Relaxed structures: Zn0.5625Cd0.4375Se/Zn0.4375Cd0.3125Mg0.25S0.125Se0.875 on Zn0.625Cd0.375Se(001)

Each layer is strained to the substrate's lattice, and an alloy is one quasirandom cell.

Bulk Zn0.4375Cd0.3125Mg0.25S0.125Se0.875, strained in its (001) plane (5 Cd, 4 Mg, 2 S, 14 Se and 7 Zn atoms), relaxed in r2SCAN+rVV10:
32
Lattice="8.235 0 0 0 8.235 0 0 0 11.6698" pbc="T T T"
Cd 8.227 4.119 0.638
Zn 4.134 0.031 0.702
Zn 4.13 4.058 0.689
Zn 0.011 8.214 0.651
Se 6.195 0.017 2.036
Se 2.065 0.09 2.04
Se 2.165 4.011 2.15
Se 6.071 4.127 2.155
Zn 2.115 2.009 3.579
Mg 6.127 2.035 3.576
Cd 2.133 6.212 3.624
Mg 6.121 6.231 3.586
Se 0.056 2.043 4.909
Se 4.072 1.982 5.105
Se 8.178 6.191 5.073
Se 4.195 6.245 5.272
Zn 4.184 0.05 6.643
Cd 8.17 0.066 6.64
Mg 4.118 4.062 6.631
Cd 8.215 4.053 6.588
Se 2.166 0.105 8.041
S 6.056 0.072 8.086
Se 2.085 4.019 8.149
Se 6.133 4.07 8.195
Zn 2.091 2.023 9.55
Zn 6.137 1.972 9.47
Mg 6.178 6.289 9.53
Cd 2.028 6.22 9.582
Se 8.218 1.927 10.816
Se 4.135 2.037 10.934
S 8.158 6.303 10.98
Se 4.162 6.171 11.096

A superlattice of the two layers (18 Cd, 6 Mg, 2 S, 46 Se and 24 Zn atoms), relaxed in r2SCAN:
96
Lattice="8.235 0 0 0 8.235 0 0 0 35.1456" pbc="T T T"
Zn 0.034 0.034 0.639
Zn 4.083 0.035 0.655
Cd 4.075 4.048 0.68
Zn 0.038 4.076 0.696
Se 6.176 0.043 1.938
Se 2.058 0.09 2.053
Se 6.28 4.101 2.114
Se 1.953 4.002 2.234
Zn 2.034 1.977 3.621
Cd 2.047 6.228 3.646
Cd 6.19 6.256 3.615
Cd 6.183 2.004 3.688
Se 0.126 1.928 5.148
Se 3.979 1.94 5.124
Se 4.127 6.283 5.253
Se 8.227 6.284 5.273
Zn 0.034 0.029 6.684
Zn 4.079 0.034 6.683
Cd 0.048 4.066 6.673
Cd 4.067 4.071 6.672
Se 6.184 0.123 7.991
Se 2.043 0.004 8.116
Se 6.177 4.002 8.225
Se 2.056 4.124 8.357
Zn 2.034 1.993 9.585
Zn 6.204 1.988 9.583
Zn 2.034 6.253 9.592
Cd 6.21 6.25 9.581
Se 4.12 1.924 10.887
Se 0.003 2.029 10.994
Se 4.005 6.299 11.014
Se 0.121 6.196 11.118
Zn 0.036 0.034 12.444
Zn 4.085 0.037 12.428
Zn 0.04 4.078 12.402
Cd 4.075 4.069 12.398
Se 6.166 0 13.722
Se 2.075 0.134 13.846
Se 6.286 4.136 13.813
Se 1.948 3.993 13.945
Zn 2.056 2.03 15.406
Cd 6.173 2.037 15.38
Cd 2.061 6.213 15.351
Cd 6.171 6.22 15.412
Se 0.1 1.946 16.869
Se 4.017 2.075 16.899
Se 4.091 6.168 17.024
Se 0.021 6.289 16.996
Zn 4.09 0.037 18.304
Zn 4.085 4.087 18.34
Zn 0.03 0.04 18.395
Cd 0.036 4.079 18.407
Se 6.15 0.026 19.668
Se 2.091 0.108 19.75
Se 6.041 4.123 19.803
Se 2.202 4.025 19.897
Mg 6.12 2.033 21.224
Mg 6.116 6.232 21.224
Zn 2.146 2.015 21.295
Cd 2.137 6.239 21.334
Se 0.048 2.046 22.565
Se 8.156 6.198 22.73
Se 4.105 1.981 22.794
Se 4.222 6.255 22.937
Cd 8.214 4.058 24.248
Zn 4.198 0.046 24.318
Cd 8.168 0.071 24.299
Mg 4.133 4.076 24.271
Se 2.172 0.097 25.694
S 6.061 0.067 25.752
Se 2.102 4.02 25.789
Se 6.127 4.074 25.848
Zn 6.128 1.974 27.119
Zn 2.105 2.023 27.191
Cd 2.054 6.212 27.24
Mg 6.176 6.284 27.177
Se 8.215 1.926 28.432
Se 4.14 2.029 28.602
S 8.156 6.303 28.596
Se 4.178 6.171 28.773
Cd 8.2 4.118 29.908
Zn 8.215 8.215 29.929
Zn 4.143 4.049 30.03
Zn 4.135 0.03 30.06
Se 2.012 0.103 31.329
Se 6.223 0.003 31.379
Se 2.126 4.003 31.421
Se 6.098 4.111 31.493
Zn 2.029 2.027 32.864
Mg 6.211 2.023 32.917
Cd 2.043 6.201 32.868
Mg 6.202 6.208 32.929
Se 4.045 1.933 34.26
Se 0.08 2.07 34.378
Se 4.152 6.27 34.418
Se 8.219 6.156 34.507
